Relaxed crystal structures

CoAl2Si2 (C2/m), relaxed in r2SCAN:
{"group": "C2/m", "cell": {"a": 8.423, "b": 3.675, "c": 9.063, "beta": 96.22}, "sites": [["Co", "4i", 0.1916, 0, 0.3148], ["Al", "4i", 0.0963, 0, 0.6924], ["Al", "4i", 0.4111, 0, 0.8432], ["Si", "4i", 0.2944, 0, 0.0931], ["Si", "4i", 0.3617, 0, 0.5362]]}

Ti8VCo (P4/m), relaxed in r2SCAN:
{"group": "P4/m", "cell": {"a": 7.288, "c": 3.041}, "sites": [["Co", "1a", 0, 0, 0], ["V", "1d", 0.5, 0.5, 0.5], ["Ti", "4j", 0.1958, 0.4184, 0], ["Ti", "4k", 0.2686, 0.0942, 0.5]]}

V5CoGa4 (P4/m), relaxed in r2SCAN:
{"group": "P4/m", "cell": {"a": 6.157, "c": 3.582}, "sites": [["Co", "1a", 0, 0, 0], ["V", "1d", 0.5, 0.5, 0.5], ["V", "4j", 0.1996, 0.3903, 0], ["Ga", "4k", 0.2967, 0.101, 0.5]]}

Mg2Co2H (P4/mmm), relaxed in r2SCAN:
{"group": "P4/mmm", "cell": {"a": 2.944, "c": 6.976}, "sites": [["H", "1a", 0, 0, 0], ["Co", "2g", 0, 0, 0.2482], ["Mg", "1c", 0.5, 0.5, 0], ["Mg", "1d", 0.5, 0.5, 0.5]]}

VCo4H5 (I4/m), relaxed in r2SCAN:
{"group": "I4/m", "cell": {"a": 5.846, "c": 3.713}, "sites": [["V", "2a", 0, 0, 0], ["Co", "8h", 0.2043, 0.3941, 0], ["H", "2b", 0, 0, 0.5], ["H", "8h", 0.3202, 0.1052, 0]]}

VCo4H5 (I4/m), relaxed in PBEsol:
{"group": "I4/m", "cell": {"a": 5.8, "c": 3.681}, "sites": [["V", "2a", 0, 0, 0], ["Co", "8h", 0.205, 0.3938, 0], ["H", "2b", 0, 0, 0.5], ["H", "8h", 0.3196, 0.1035, 0]]}

Co2Be2H (P4/mmm), relaxed in r2SCAN:
{"group": "P4/mmm", "cell": {"a": 2.606, "c": 5.47}, "sites": [["H", "1a", 0, 0, 0], ["Co", "2g", 0, 0, 0.2738], ["Be", "1c", 0.5, 0.5, 0], ["Be", "1d", 0.5, 0.5, 0.5]]}

Ti2V4CoGa3 (R-3m), relaxed in r2SCAN:
{"group": "R-3m", "cell": {"a": 4.317, "c": 26.342}, "sites": [["Co", "3a", 0, 0, 0], ["V", "6c", 0, 0, 0.1006], ["V", "6c", 0, 0, 0.1969], ["Ga", "6c", 0, 0, 0.2932], ["Ti", "6c", 0, 0, 0.3947], ["Ga", "3b", 0, 0, 0.5]]}

Cr4Co11H15 (I4/m), relaxed in r2SCAN:
{"group": "I4/m", "cell": {"a": 5.905, "c": 11.366}, "sites": [["Co", "2a", 0, 0, 0], ["Cr", "8h", 0.1981, 0.395, 0], ["Co", "4e", 0, 0, 0.3342], ["Co", "16i", 0.2039, 0.4025, 0.3343], ["H", "2b", 0, 0, 0.5], ["H", "8h", 0.2852, 0.0945, 0], ["H", "4e", 0, 0, 0.183], ["H", "16i", 0.2894, 0.0979, 0.3282]]}

Cr3Co6NiH10 (C2/m), relaxed in r2SCAN:
{"group": "C2/m", "cell": {"a": 4.697, "b": 2.704, "c": 21.893, "beta": 95.62}, "sites": [["Cr", "2a", 0, 0, 0], ["Cr", "4i", 0.2989, 0, 0.895], ["Co", "4i", 0.1002, 0, 0.3053], ["Co", "4i", 0.2117, 0, 0.5971], ["Co", "4i", 0.4103, 0, 0.2068], ["Ni", "2d", 0, 0.5, 0.5], ["H", "4i", 0.0764, 0, 0.1615], ["H", "4i", 0.1393, 0, 0.4552], ["H", "4i", 0.2513, 0, 0.7435], ["H", "4i", 0.3473, 0, 0.048], ["H", "4i", 0.4496, 0, 0.3546]]}

Ti2V4CoGa3 (R3m), relaxed in r2SCAN:
{"group": "R3m", "cell": {"a": 4.278, "c": 26.812}, "sites": [["Ga", "3a", 0, 0, 0], ["Co", "3a", 0, 0, 0.1027], ["Ga", "3a", 0, 0, 0.2055], ["V", "3a", 0, 0, 0.3064], ["Ga", "3a", 0, 0, 0.4117], ["Ti", "3a", 0, 0, 0.5062], ["V", "3a", 0, 0, 0.6075], ["Ti", "3a", 0, 0, 0.7075], ["V", "3a", 0, 0, 0.8067], ["V", "3a", 0, 0, 0.9047]]}

Ti2V4CoAl3 (R-3m), relaxed in PBEsol:
{"group": "R-3m", "cell": {"a": 4.198, "c": 26.868}, "sites": [["Co", "3a", 0, 0, 0], ["V", "6c", 0, 0, 0.1016], ["V", "6c", 0, 0, 0.2019], ["Al", "6c", 0, 0, 0.3015], ["Ti", "6c", 0, 0, 0.4016], ["Al", "3b", 0, 0, 0.5]]}

TaV4CoGa4 (P4/m), relaxed in r2SCAN:
{"group": "P4/m", "cell": {"a": 6.309, "c": 3.56}, "sites": [["Co", "1a", 0, 0, 0], ["Ta", "1d", 0.5, 0.5, 0.5], ["V", "4j", 0.1883, 0.3877, 0], ["Ga", "4k", 0.2903, 0.1022, 0.5]]}
